Relaxed crystal structures

Lu2TeS2 (Immm), relaxed in r2SCAN+rVV10:
{"group": "Immm", "cell": {"a": 4.062, "b": 5.241, "c": 13.02}, "sites": [["Lu", "4i", 0, 0, 0.1682], ["Te", "2b", 0, 0.5, 0.5], ["S", "4j", 0.5, 0, 0.3012]]}

Lu2PoS2 (Immm), relaxed in r2SCAN+rVV10:
{"group": "Immm", "cell": {"a": 4.111, "b": 5.235, "c": 13.282}, "sites": [["Lu", "4i", 0, 0, 0.1706], ["Po", "2b", 0, 0.5, 0.5], ["S", "4j", 0.5, 0, 0.2988]]}

Li2BaS2 (I4/mmm), relaxed in r2SCAN+rVV10:
{"group": "I4/mmm", "cell": {"a": 3.949, "c": 12.854}, "sites": [["Ba", "2a", 0, 0, 0], ["Li", "4d", 0, 0.5, 0.25], ["S", "4e", 0, 0, 0.3601]]}

Sc2PoS2 (Immm), relaxed in r2SCAN+rVV10:
{"group": "Immm", "cell": {"a": 3.941, "b": 5.076, "c": 12.798}, "sites": [["Sc", "4i", 0, 0, 0.1737], ["Po", "2b", 0, 0.5, 0.5], ["S", "4j", 0.5, 0, 0.3029]]}
